Relaxed structures: P21/c La2SiO5(10-1) on I4/mmm Sr4As2O(001)

2 cells of La2SiO5(10-1) on 6 of Sr4As2O(001), with [101] along [010]; the film is strained by +0.0% and −3.2% in the plane and +1.4% along its normal. The learned potential PET-MAD placed the film on the substrate, for up to three pairs of terminations. DFT then relaxed up to 6 Å on each side of the interface, with the rest of the substrate held and the rest of the film rigid, and the same atoms of each slab alone.

The interface (36 As, 48 La, 138 O, 24 Si and 72 Sr atoms), relaxed in r2SCAN+rVV10:
318
Lattice="9.6777 0 0 0 14.5165 0 0 0 56" pbc="T T F"
Sr 0.001 0.007 6.963
Sr 4.84 0.007 6.963
Sr 0.001 4.846 6.963
Sr 4.84 4.846 6.963
Sr 0.001 9.684 6.963
Sr 4.84 9.684 6.963
As 2.416 2.415 7.497
As 7.254 2.415 7.497
As 2.416 7.254 7.497
As 7.254 7.254 7.497
As 2.416 12.093 7.497
As 7.254 12.093 7.497
O 0 -0.001 9.567
O 4.838 -0.001 9.567
O 0 4.838 9.567
O 4.838 4.838 9.567
O 0 9.676 9.567
O 4.838 9.676 9.567
Sr 2.418 0 9.693
Sr 7.257 0 9.693
Sr 4.836 2.42 9.696
Sr 9.675 2.42 9.696
Sr 2.418 4.838 9.693
Sr 7.257 4.838 9.693
Sr 4.836 7.259 9.696
Sr 9.675 7.259 9.696
Sr 2.418 9.677 9.693
Sr 7.257 9.677 9.693
Sr 4.836 12.098 9.696
Sr 9.675 12.098 9.696
As 2.419 2.419 11.952
As 7.258 2.419 11.952
As 2.419 7.258 11.952
As 7.258 7.258 11.952
As 2.419 12.097 11.952
As 7.258 12.097 11.952
Sr 0 0 12.562
Sr 4.839 0 12.562
Sr 0 4.839 12.562
Sr 4.839 4.839 12.562
Sr 0 9.678 12.562
Sr 4.839 9.678 12.562
Sr 2.419 2.419 15.064
Sr 7.258 2.419 15.064
Sr 2.419 7.258 15.064
Sr 7.258 7.258 15.064
Sr 2.419 12.097 15.064
Sr 7.258 12.097 15.064
As 0 0 15.674
As 4.839 0 15.674
As 0 4.839 15.674
As 4.839 4.839 15.674
As 0 9.678 15.674
As 4.839 9.678 15.674
Sr 2.419 0 17.888
Sr 7.258 0 17.888
Sr 0 2.419 17.888
O 2.419 2.419 17.888
Sr 4.839 2.419 17.888
O 7.258 2.419 17.888
Sr 2.419 4.839 17.888
Sr 7.258 4.839 17.888
Sr 0 7.258 17.888
O 2.419 7.258 17.888
Sr 4.839 7.258 17.888
O 7.258 7.258 17.888
Sr 2.419 9.678 17.888
Sr 7.258 9.678 17.888
Sr 0 12.097 17.888
O 2.419 12.097 17.888
Sr 4.839 12.097 17.888
O 7.258 12.097 17.888
As 0 0 20.103
As 4.839 0 20.103
As 0 4.839 20.103
As 4.839 4.839 20.103
As 0 9.678 20.103
As 4.839 9.678 20.103
Sr 2.419 2.419 20.713
Sr 7.258 2.419 20.713
Sr 2.419 7.258 20.713
Sr 7.258 7.258 20.713
Sr 2.419 12.097 20.713
Sr 7.258 12.097 20.713
Sr 0 0 23.215
Sr 4.839 0 23.215
Sr 0 4.839 23.215
Sr 4.839 4.839 23.215
Sr 0 9.678 23.215
Sr 4.839 9.678 23.215
As 2.419 2.419 23.825
As 7.258 2.419 23.825
As 2.419 7.258 23.825
As 7.258 7.258 23.825
As 2.419 12.097 23.825
As 7.258 12.097 23.825
Sr 4.81 12.078 25.809
O 4.827 9.676 25.894
Sr 7.278 9.68 25.922
O 4.858 4.808 26.03
Sr 7.259 4.822 26.041
Sr 4.843 7.234 25.993
Sr 9.658 7.247 25.994
O 0.011 9.652 25.956
Sr 7.261 14.498 26.039
Sr 9.671 2.417 26.051
O 0.012 4.848 26.089
Sr 2.449 4.817 26.067
Sr 2.398 9.636 26.051
Sr 0.036 12.084 26.101
O 4.844 14.448 26.133
O 9.661 14.51 26.059
Sr 2.402 0.005 26.177
Sr 4.834 2.372 26.212
As 7.176 7.377 28.144
As 7.367 11.945 28.231
As 2.32 2.443 28.26
As 2.44 11.988 28.304
As 7.248 2.45 28.409
As 2.524 7.256 28.406
Sr 4.893 9.798 28.493
Sr 0.077 4.932 28.796
Sr 9.524 9.506 28.841
Sr 4.948 13.806 28.824
Sr 9.449 0.107 28.925
Sr 5.014 4.902 28.87
O 4.56 3.331 30.752
O 4.676 10.406 30.787
O 0.698 1.007 31.115
O 0.577 8.507 31.103
O 7.973 14.434 31.062
O 0.678 4.671 31.181
O 5.338 13.124 31.152
O 5.584 5.71 31.317
O 7.968 6.998 31.256
La 2.246 2.817 31.355
La 2.316 10.122 31.544
O 0.753 11.843 31.492
La 5.911 1.3 31.573
La 5.861 8.161 31.572
Si 5.018 11.669 31.802
Si 9.016 0.766 31.993
Si 4.96 4.365 31.951
La 2.074 6.487 32.026
Si 8.981 8.026 32
La 8.261 12.159 32.1
La 2.136 13.676 32.103
La 8.229 4.848 32.231
O 3.613 1.046 32.302
O 3.587 8.219 32.399
O 8.255 2.085 32.507
O 8.088 9.286 32.457
O 3.562 4.66 32.721
O 3.632 11.844 32.681
O 6.055 3.537 32.821
O 6.174 11.055 32.752
O 9.625 7.012 33.115
O 9.505 14.189 33.1
O 6.037 0.623 33.894
O 5.978 7.861 33.922
O 9.441 4.064 34.208
O 2.111 10.028 34.223
O 9.393 11.281 34.235
O 2.12 2.744 34.254
O 2.29 13.742 34.441
O 7.309 5.534 34.463
O 2.283 6.479 34.471
O 7.344 12.798 34.517
La 3.73 1.055 34.818
La 7.299 2.696 34.846
La 7.265 10.013 34.774
La 3.695 8.285 34.861
Si 0.789 3.152 35.098
Si 6.52 6.8 35.066
Si 0.78 10.403 35.1
Si 6.526 14.063 35.054
La 3.563 4.647 35.277
La 3.58 11.905 35.266
La 0.039 6.342 35.398
La 0.005 13.553 35.395
O 9.671 1.891 35.698
O 5.046 2.844 35.677
O 0.041 9.115 35.712
O 5.036 10.112 35.661
O 5.168 6.399 35.89
O 5.15 13.682 35.851
O 7.506 0.439 36.001
O 7.528 7.69 35.973
O 1.32 4.24 36.226
O 1.32 11.498 36.226
O 7.456 3.267 37.159
O 7.456 10.525 37.159
O 1.237 7.085 37.413
O 1.237 14.343 37.413
O 3.599 1.113 37.478
O 3.599 8.371 37.478
O 3.72 4.672 37.709
O 8.75 5.635 37.669
O 3.72 11.93 37.709
O 8.75 12.893 37.669
La 8.762 1.188 38.026
La 8.762 8.446 38.026
La 5.181 2.851 38.115
La 5.181 10.109 38.115
Si 2.26 0.709 38.328
Si 7.99 4.355 38.27
Si 2.26 7.968 38.328
Si 7.99 11.614 38.27
La 5.07 6.473 38.502
La 5.07 13.731 38.502
La 1.501 4.806 38.594
La 1.501 12.065 38.594
O 6.51 1.028 38.909
O 1.501 1.976 38.943
O 6.51 8.287 38.909
O 1.501 9.235 38.943
O 6.65 4.706 39.135
O 6.65 11.964 39.135
O 9.013 3.492 39.194
O 9.013 10.75 39.194
O 2.782 6.9 39.456
O 2.782 14.158 39.456
O 8.924 0.606 40.388
O 8.924 7.864 40.388
O 5.056 2.802 40.705
O 2.689 4.01 40.651
O 5.056 10.061 40.705
O 2.689 11.268 40.651
O 0.525 5.528 40.896
O 5.198 6.476 40.936
O 0.525 12.787 40.896
O 5.198 13.735 40.936
La 6.637 1.032 41.341
La 0.527 2.7 41.251
La 6.637 8.291 41.341
La 0.527 9.958 41.251
Si 9.448 6.795 41.515
Si 9.448 14.053 41.515
Si 3.717 3.15 41.573
Si 3.717 10.408 41.573
La 6.527 4.654 41.727
La 6.527 11.912 41.727
La 2.947 6.316 41.818
La 2.947 13.574 41.818
O 7.986 2.832 42.135
O 7.986 10.09 42.135
O 2.96 1.871 42.179
O 2.96 9.13 42.179
O 0.794 0.419 42.429
O 8.11 6.39 42.365
O 0.794 7.678 42.429
O 8.11 13.648 42.365
O 4.252 4.24 42.683
O 4.252 11.498 42.683
O 0.71 3.267 43.616
O 0.71 10.525 43.616
O 6.531 1.113 43.935
O 4.169 7.085 43.87
O 6.531 8.371 43.935
O 4.169 14.343 43.87
O 1.998 5.625 44.134
O 1.998 12.883 44.134
O 6.67 4.67 44.163
O 6.67 11.928 44.163
La 2.031 1.178 44.456
La 2.031 8.437 44.456
La 8.114 2.859 44.57
La 8.114 10.117 44.57
Si 1.256 4.339 44.737
Si 1.256 11.598 44.737
Si 5.186 0.72 44.775
Si 5.186 7.979 44.775
La 7.995 6.472 44.965
La 7.995 13.73 44.965
La 4.415 4.78 45.079
La 4.415 12.038 45.079
O 9.468 1.024 45.337
O 9.468 8.282 45.337
O 4.438 2.006 45.368
O 4.438 9.264 45.368
O 2.294 3.446 45.612
O 9.599 4.737 45.602
O 2.294 10.704 45.612
O 9.599 11.995 45.602
O 5.705 6.903 45.908
O 5.705 14.161 45.908
O 2.26 0.573 46.783
O 2.26 7.831 46.783
O 8.054 2.839 47.117
O 5.629 4.055 47.084
O 8.054 10.098 47.117
O 5.629 11.313 47.084
O 3.449 5.416 47.393
O 8.106 6.553 47.409
O 3.449 12.674 47.393
O 8.106 13.811 47.409
La 9.672 1.072 47.685
La 3.517 2.559 47.719
La 9.672 8.331 47.685
La 3.517 9.817 47.719
Si 6.698 3.203 47.988
Si 2.689 6.72 47.95
Si 6.698 10.461 47.988
Si 2.689 13.978 47.95
La 9.482 4.644 48.155
La 5.886 6.455 48.215
La 9.482 11.902 48.155
La 5.886 13.713 48.215
O 1.281 2.872 48.417
O 1.281 10.13 48.417
O 5.976 1.839 48.454
O 5.976 9.097 48.454
O 1.256 6.428 48.665
O 1.256 13.686 48.665
O 3.768 0.31 48.814
O 3.768 7.569 48.814
O 7.225 4.319 49.069
O 7.225 11.578 49.069

The strained slab of P21/c La2SiO5(10-1) alone (48 La, 120 O and 24 Si atoms), relaxed in r2SCAN+rVV10:
192
Lattice="9.6777 0 0 0 14.5165 0 0 0 32" pbc="T T F"
O 4.467 3.096 6.845
O 4.467 10.354 6.845
O 7.937 7.1 7.102
O 7.936 14.359 7.103
O 0.776 0.977 7.244
O 0.776 8.235 7.244
O 0.757 4.536 7.51
O 5.731 5.569 7.454
O 0.757 11.795 7.51
O 5.732 12.826 7.454
La 5.833 0.969 7.704
La 5.833 8.226 7.704
La 2.221 2.764 7.775
La 2.221 10.022 7.775
Si 5.007 4.209 7.929
Si 5.007 11.467 7.928
Si 9.016 0.695 7.966
Si 9.016 7.953 7.966
La 8.182 4.857 8.201
La 2.025 6.342 8.25
La 8.181 12.116 8.201
La 2.025 13.601 8.25
O 3.605 0.849 8.501
O 8.261 2.013 8.503
O 3.604 8.107 8.502
O 8.261 9.271 8.503
O 6.077 3.347 8.825
O 3.655 4.574 8.812
O 6.077 10.605 8.825
O 3.655 11.833 8.811
O 9.437 6.849 9.144
O 9.437 14.108 9.144
O 6.016 0.514 10.006
O 6.016 7.772 10.006
O 2.107 2.67 10.314
O 9.406 3.965 10.324
O 2.107 9.928 10.314
O 9.406 11.223 10.324
O 7.255 5.386 10.547
O 7.255 12.645 10.547
O 2.24 6.397 10.587
O 2.24 13.655 10.587
La 7.297 2.621 10.85
La 7.297 9.879 10.85
La 3.722 0.938 10.961
La 3.722 8.196 10.961
Si 6.517 6.681 11.139
Si 6.517 13.94 11.139
Si 0.773 3.062 11.19
Si 0.773 10.32 11.19
La 3.588 4.554 11.356
La 3.588 11.812 11.356
La 9.674 6.216 11.474
La 9.674 13.474 11.474
O 0.023 1.772 11.783
O 5.039 2.751 11.759
O 0.024 9.03 11.783
O 5.039 10.009 11.759
O 5.152 6.326 11.967
O 5.152 13.584 11.967
O 7.535 0.296 12.058
O 7.535 7.555 12.058
O 1.331 4.138 12.309
O 1.331 11.397 12.309
O 7.467 3.166 13.242
O 7.467 10.424 13.242
O 1.249 6.983 13.496
O 1.249 14.242 13.496
O 3.61 1.011 13.562
O 3.61 8.269 13.562
O 3.731 4.57 13.792
O 8.761 5.533 13.752
O 3.731 11.828 13.792
O 8.761 12.791 13.752
La 8.773 1.086 14.109
La 8.773 8.345 14.109
La 5.192 2.749 14.198
La 5.192 10.008 14.198
Si 2.271 0.608 14.411
Si 8.001 4.254 14.353
Si 2.271 7.866 14.411
Si 8.001 11.512 14.353
La 5.081 6.371 14.585
La 5.081 13.629 14.585
La 1.512 4.705 14.677
La 1.512 11.963 14.677
O 6.521 0.927 14.992
O 1.512 1.875 15.026
O 6.521 8.185 14.992
O 1.512 9.133 15.026
O 6.661 4.604 15.218
O 6.661 11.862 15.218
O 9.024 3.391 15.277
O 9.024 10.649 15.277
O 2.793 6.798 15.539
O 2.793 14.056 15.539
O 8.936 0.504 16.471
O 8.936 7.763 16.471
O 2.7 3.908 16.734
O 2.7 11.167 16.734
O 5.068 2.701 16.788
O 5.068 9.959 16.788
O 0.537 5.427 16.979
O 5.209 6.375 17.02
O 0.537 12.685 16.979
O 5.209 13.633 17.02
La 0.538 2.598 17.334
La 0.538 9.856 17.334
La 6.648 0.931 17.424
La 6.648 8.189 17.424
Si 9.459 6.694 17.598
Si 9.459 13.952 17.598
Si 3.728 3.048 17.657
Si 3.728 10.307 17.657
La 6.538 4.552 17.811
La 6.538 11.81 17.811
La 2.958 6.214 17.902
La 2.958 13.473 17.902
O 7.998 2.73 18.218
O 7.998 9.988 18.218
O 2.971 1.77 18.262
O 2.971 9.028 18.262
O 8.121 6.288 18.448
O 8.121 13.546 18.448
O 0.805 0.318 18.512
O 0.805 7.576 18.512
O 4.263 4.138 18.766
O 4.263 11.397 18.766
O 0.721 3.166 19.699
O 0.721 10.424 19.699
O 6.542 1.011 20.019
O 4.18 6.983 19.953
O 6.542 8.269 20.019
O 4.18 14.242 19.953
O 6.681 4.569 20.247
O 2.009 5.523 20.217
O 6.681 11.827 20.247
O 2.009 12.782 20.217
La 2.043 1.077 20.54
La 2.043 8.335 20.54
La 8.125 2.757 20.653
La 8.125 10.015 20.653
Si 1.267 4.238 20.821
Si 1.267 11.496 20.821
Si 5.197 0.619 20.858
Si 5.197 7.877 20.858
La 8.006 6.37 21.048
La 8.006 13.629 21.048
La 4.426 4.678 21.162
La 4.426 11.937 21.162
O 9.479 0.922 21.42
O 9.479 8.181 21.42
O 4.449 1.904 21.451
O 4.449 9.162 21.451
O 2.305 3.344 21.696
O 9.61 4.635 21.686
O 2.305 10.602 21.696
O 9.61 11.893 21.686
O 5.716 6.801 21.992
O 5.716 14.059 21.992
O 2.272 0.471 22.866
O 2.272 7.729 22.866
O 8.066 2.738 23.2
O 5.64 3.953 23.167
O 8.066 9.996 23.2
O 5.64 11.212 23.167
O 3.46 5.314 23.476
O 8.118 6.451 23.493
O 3.46 12.572 23.476
O 8.118 13.709 23.493
La 0.005 0.971 23.768
La 3.528 2.458 23.802
La 0.005 8.229 23.768
La 3.528 9.716 23.802
Si 2.7 6.618 24.034
Si 2.7 13.877 24.034
Si 6.709 3.101 24.071
Si 6.709 10.359 24.071
La 9.493 4.543 24.238
La 9.493 11.801 24.238
La 5.897 6.353 24.298
La 5.897 13.611 24.298
O 5.987 1.737 24.538
O 1.292 2.77 24.501
O 5.987 8.996 24.538
O 1.292 10.029 24.501
O 1.267 6.326 24.748
O 1.267 13.585 24.748
O 3.779 0.209 24.897
O 3.779 7.467 24.897
O 7.236 4.218 25.152
O 7.236 11.476 25.152
